Relaxed point defects in NiAgPd2O6 (Cmmm)

Each is one defect in a periodic cell, named by the atoms that it adds and removes. Nearby atoms may have rearranged, and its site needn't be the most stable one. Unless it was free, the lattice is the bulk crystal's, which may come from another functional.

One O vacancy (Ag8Ni8O47Pd16), relaxed in r2SCAN:
79
Lattice="7.1012 0 -6.2075 7.1012 0 6.2075 0 -9.8873 0" pbc="T T T"
Ag 7.101 -5.055 -6.041
Pd 5.39 -7.361 -4.656
Pd 8.812 -7.361 -4.656
O 7.101 -3.344 -4.654
Pd 5.331 -2.441 -4.655
Pd 8.871 -2.441 -4.655
Ag 7.101 -5.053 -3.267
Ni 7.101 -9.866 -3.091
O 5.776 -8.614 -3.106
O 8.426 -8.614 -3.106
O 4.934 -6.157 -3.097
O 9.268 -6.157 -3.097
Ni 3.576 -4.928 -3.106
Ni 10.626 -4.928 -3.106
O 4.911 -3.685 -3.113
O 9.291 -3.685 -3.113
O 5.764 -1.224 -3.094
O 8.438 -1.224 -3.094
O 3.551 -8.349 -1.552
O 10.652 -8.349 -1.552
O 7.101 -6.484 -1.554
Pd 5.338 -2.467 -1.551
Pd 8.864 -2.467 -1.551
O 3.55 -1.516 -1.552
O 10.652 -1.516 -1.552
Pd 5.329 -7.412 -1.545
Pd 8.873 -7.412 -1.545
O 7.101 -3.407 -1.546
Ag 3.562 -9.884 0.009
Ni 7.101 -9.886 0.004
Ag 10.641 -9.884 0.009
O 1.325 -8.615 0.002
O 5.765 -8.639 0.001
O 8.438 -8.639 0.001
O 12.877 -8.615 0.002
O 2.167 -6.157 -0.008
O 4.861 -6.188 0.002
O 9.341 -6.188 0.002
O 12.036 -6.157 -0.008
Ni 3.524 -4.928 0.002
Ag 7.101 -4.944 -0.034
Ni 10.678 -4.928 0.002
O 2.189 -3.685 0.01
O 4.878 -3.698 -0.001
O 9.325 -3.698 -0.001
O 12.014 -3.685 0.01
O 1.337 -1.224 -0.01
O 5.767 -1.246 0.006
O 8.435 -1.246 0.006
O 12.865 -1.224 -0.01
O 3.558 -8.364 1.551
O 10.644 -8.364 1.551
Pd 5.319 -7.41 1.551
Pd 8.883 -7.41 1.551
O 7.101 -6.437 1.551
O 7.101 -3.442 1.551
Pd 5.331 -2.48 1.552
Pd 8.872 -2.48 1.552
O 3.564 -1.529 1.552
O 10.639 -1.529 1.552
Ag 3.562 -9.884 3.094
Ni 7.101 -9.886 3.1
Ag 10.641 -9.884 3.094
O 5.764 -8.64 3.102
O 8.438 -8.64 3.102
O 4.862 -6.189 3.102
O 9.341 -6.189 3.102
Ag 7.101 -4.944 3.138
O 4.878 -3.699 3.104
O 9.324 -3.699 3.104
O 5.768 -1.247 3.098
O 8.435 -1.247 3.098
Pd 5.329 -7.413 4.648
Pd 8.873 -7.413 4.648
O 7.101 -6.486 4.658
O 7.101 -3.408 4.65
Pd 5.339 -2.467 4.655
Pd 8.864 -2.467 4.655
Ni 7.101 -9.866 6.194
